Relaxed crystal structures

Lu2Mg3Co2 (Cmmm), relaxed in r2SCAN:
{"group": "Cmmm", "cell": {"a": 3.724, "b": 20.845, "c": 3.8}, "sites": [["Lu", "4i", 0, 0.1773, 0], ["Mg", "2a", 0, 0, 0], ["Mg", "4j", 0, 0.4178, 0.5], ["Co", "4j", 0, 0.2785, 0.5]]}

Lu2Co3Be14 (R-3m), relaxed in r2SCAN:
{"group": "R-3m", "cell": {"a": 7.718, "c": 11.305}, "sites": [["Lu", "6c", 0, 0, 0.3389], ["Co", "9d", 0.5, 0, 0.5], ["Be", "6c", 0, 0, 0.1], ["Be", "18f", 0.2788, 0, 0], ["Be", "18h", 0.5048, 0.4952, 0.157]]}

LuCo2Al (Fm-3m), relaxed in LDA:
{"group": "Fm-3m", "cell": {"a": 5.972}, "sites": [["Lu", "4a", 0, 0, 0], ["Al", "4b", 0.5, 0.5, 0.5], ["Co", "8c", 0.25, 0.25, 0.25]]}

LuCo2Al (Fm-3m), relaxed in r2SCAN:
{"group": "Fm-3m", "cell": {"a": 6.144}, "sites": [["Lu", "4a", 0, 0, 0], ["Al", "4b", 0.5, 0.5, 0.5], ["Co", "8c", 0.25, 0.25, 0.25]]}

LuZrCo2Si6 (Amm2), relaxed in r2SCAN:
{"group": "Amm2", "cell": {"a": 3.829, "b": 3.843, "c": 20.653}, "sites": [["Lu", "2b", 0.5, 0, 0.672], ["Zr", "2b", 0.5, 0, 0.3316], ["Co", "2a", 0, 0, 0.1127], ["Co", "2a", 0, 0, 0.8902], ["Si", "2b", 0.5, 0, 0.0581], ["Si", "2b", 0.5, 0, 0.9435], ["Si", "2a", 0, 0, 0.219], ["Si", "2a", 0, 0, 0.786], ["Si", "2a", 0, 0, 0.4435], ["Si", "2a", 0, 0, 0.5582]]}

LuCoSi2 (Cmcm), relaxed in r2SCAN:
{"group": "Cmcm", "cell": {"a": 3.914, "b": 16.21, "c": 3.883}, "sites": [["Lu", "4c", 0, 0.1092, 0.25], ["Co", "4c", 0, 0.3231, 0.25], ["Si", "4c", 0, 0.4576, 0.25], ["Si", "4c", 0, 0.7501, 0.25]]}

LuZrCo2Si6 (Cmcm), no spin, relaxed in r2SCAN:
{"group": "Cmcm", "cell": {"a": 3.845, "b": 20.634, "c": 7.66}, "sites": [["Lu", "4c", 0, 0.3302, 0.25], ["Zr", "4c", 0, 0.6717, 0.25], ["Co", "8f", 0, 0.1111, 1.0009], ["Si", "4c", 0, 0.0575, 0.25], ["Si", "4c", 0, 0.9428, 0.25], ["Si", "8f", 0, 0.2165, 1.0013], ["Si", "8f", 0, 0.4426, -0.0025]]}

LuVCo2Sb2 (R3m), relaxed in LDA:
{"group": "R3m", "cell": {"a": 4.15, "c": 20.513}, "sites": [["Lu", "3a", 0, 0, 0], ["V", "3a", 0, 0, 0.5029], ["Co", "3a", 0, 0, 0.1308], ["Co", "3a", 0, 0, 0.6126], ["Sb", "3a", 0, 0, 0.2476], ["Sb", "3a", 0, 0, 0.7556]]}

LuScCo2Si4 (Amm2), relaxed in r2SCAN:
{"group": "Amm2", "cell": {"a": 6.183, "b": 3.861, "c": 9.55}, "sites": [["Lu", "2a", 0, 0, 0], ["Sc", "2b", 0.5, 0, 0.1356], ["Co", "2a", 0, 0, 0.2765], ["Co", "2b", 0.5, 0, 0.861], ["Si", "4c", 0.1989, 0, 0.7148], ["Si", "4c", 0.3057, 0, 0.4184]]}

Lu2Co2AlSi3 (Cm), relaxed in r2SCAN:
{"group": "Cm", "cell": {"a": 9.806, "b": 3.879, "c": 6.39, "beta": 90.74}, "sites": [["Lu", "2a", 0.065, 0, 0.25], ["Lu", "2a", 0.9345, 0, 0.739], ["Co", "2a", 0.7862, 0, 0.2605], ["Co", "2a", 0.2066, 0, 0.7371], ["Al", "2a", 0.3436, 0, 0.0509], ["Si", "2a", 0.3426, 0, 0.4416], ["Si", "2a", 0.6519, 0, 0.5558], ["Si", "2a", 0.66, 0, 0.944]]}

Lu2Co2AlSi3 (Cm), relaxed in LDA:
{"group": "Cm", "cell": {"a": 9.588, "b": 3.848, "c": 6.292, "beta": 90.83}, "sites": [["Lu", "2a", 0.065, 0, 0.25], ["Lu", "2a", 0.9315, 0, 0.7391], ["Co", "2a", 0.7855, 0, 0.2613], ["Co", "2a", 0.2042, 0, 0.7375], ["Al", "2a", 0.3462, 0, 0.05], ["Si", "2a", 0.3459, 0, 0.4437], ["Si", "2a", 0.6451, 0, 0.5547], ["Si", "2a", 0.6553, 0, 0.9454]]}
